Relaxed structures from a DFT study of the step N-H* + HfCl4 → N-HfCl3* + HCl on AlN(10-10), with one NH2 on each top Al and one H on each top N

They can include metastable forms, forms that only their symmetry keeps from distorting, and reference structures, such as a clean host or a free molecule. Many lattices were held, and may come from another functional. Learned potentials proposed many of the starting structures, and made any amorphous part.

A slab (48 Al, 3 Cl, 35 H, 1 Hf and 60 N atoms), relaxed in HSE06-D3(BJ) with the first 72 atoms held:
147
Lattice="10.556 0 0 -4.6852 8.7729 0 0 0 27" pbc="T T F"
H 1.182 0.505 4.75
H 3.92 1.971 4.75
H 6.657 3.428 4.75
H -1.161 4.895 4.75
H 1.577 6.352 4.75
H 4.315 7.818 4.75
H 2.739 0.37 5.226
H 5.476 1.83 5.225
H 8.215 3.294 5.226
H 0.396 4.754 5.226
H 3.135 6.218 5.226
H 5.872 7.679 5.226
N 1.778 0.233 5.52
N 4.515 1.695 5.52
N 7.253 3.156 5.52
N -0.566 4.62 5.52
N 2.173 6.081 5.521
N 4.91 7.544 5.52
H 8.093 1.277 6.415
H 0.274 2.738 6.415
H 3.012 4.201 6.415
H 5.75 5.662 6.415
H -2.068 7.125 6.415
H 0.67 8.586 6.415
Al 1.391 0.721 7.24
Al 4.128 2.183 7.24
Al 6.866 3.645 7.24
Al -0.952 5.107 7.24
Al 1.786 6.569 7.24
Al 4.524 8.031 7.24
N 8.298 0.921 7.358
N 0.48 2.384 7.357
N 3.218 3.846 7.357
N 5.956 5.308 7.357
N -1.863 6.77 7.357
N 0.875 8.232 7.357
Al 6.633 0.752 8.207
N 3.023 0.95 8.173
Al 9.371 2.214 8.207
N 5.761 2.412 8.173
Al 1.553 3.676 8.207
N -2.057 3.875 8.173
Al 4.29 5.138 8.207
N 0.681 5.337 8.173
Al 7.028 6.6 8.207
N 3.418 6.799 8.173
Al -0.79 8.062 8.207
N -4.4 8.261 8.173
Al 0.003 0.001 9.963
N 6.924 0.212 9.982
Al 2.741 1.463 9.963
N -0.894 1.674 9.982
Al 5.479 2.925 9.963
N 1.844 3.136 9.982
Al -2.339 4.387 9.963
N 4.581 4.598 9.982
Al 0.398 5.849 9.963
N -3.237 6.06 9.982
Al 3.136 7.311 9.963
N -0.499 7.522 9.982
Al 5.278 0.001 10.881
N 1.648 0.214 10.866
Al 8.016 1.463 10.881
N 4.386 1.676 10.866
Al 0.198 2.925 10.881
N 7.124 3.138 10.866
Al 2.936 4.387 10.881
N -0.694 4.6 10.866
Al 5.673 5.849 10.881
N 2.043 6.062 10.866
Al -2.145 7.311 10.881
N 4.781 7.524 10.866
Al 1.368 0.734 12.641
N 8.297 0.944 12.649
Al 4.107 2.199 12.639
Al 6.845 3.66 12.644
Al -0.975 5.12 12.641
Al 1.766 6.581 12.641
Al 4.502 8.044 12.639
N 0.477 2.405 12.656
N 3.215 3.867 12.655
N 5.952 5.328 12.66
N -1.868 6.79 12.657
N 0.872 8.251 12.655
Al 6.651 0.739 13.529
N 3.021 0.941 13.522
Al -1.175 2.199 13.538
N 5.752 2.406 13.525
Al 1.568 3.659 13.541
N -2.064 3.873 13.533
Al 4.305 5.117 13.549
N 0.671 5.329 13.524
Al -3.515 6.58 13.545
N 3.415 6.789 13.521
Al -0.776 8.043 13.533
N -4.407 8.25 13.524
Al 10.539 0.03 15.287
N 6.938 0.22 15.295
Al 2.725 1.494 15.283
N 9.653 1.676 15.309
Al 5.468 2.95 15.296
N 1.851 3.14 15.314
Al 8.201 4.405 15.308
N 4.584 4.596 15.328
Al 0.389 5.86 15.292
N -3.228 6.069 15.335
Al 3.127 7.334 15.285
N -0.503 7.515 15.319
N 1.653 0.209 16.117
N 4.397 1.645 16.131
N 7.128 3.115 16.139
N -0.684 4.579 16.147
N 2.056 6.042 16.118
N 4.793 7.506 16.133
Al 8.027 1.454 16.245
Al 0.214 2.89 16.232
Al -2.145 7.332 16.203
Al 0.624 8.748 16.189
Al 2.944 4.372 16.261
Al 5.685 5.827 16.259
H 1.42 0.614 17.04
H 4.246 1.881 17.112
H 6.924 3.518 17.067
H -0.746 4.82 17.14
H 1.855 6.397 17.059
H 4.574 7.808 17.086
N 0.512 2.264 17.908
N 5.969 5.223 17.949
N 0.983 8.237 17.902
N 8.261 0.924 17.976
N 3.153 4.073 18.03
N -1.981 7.059 18.074
H 1.951 8.495 18.138
H 9.205 0.827 18.326
H 1.355 2.628 18.335
H 5.109 4.829 18.329
H -2.141 6.086 18.321
H 3.465 3.241 18.51
H -2.75 7.582 18.486
H -0.217 2.376 18.599
H 7.721 1.345 18.721
H 2.564 4.581 18.679
H 6.39 5.77 18.683
Hf -0.172 7.709 19.368
Cl 0.02 5.287 19.497
Cl 3.1 0.856 19.707
Cl 1.193 8.075 21.248
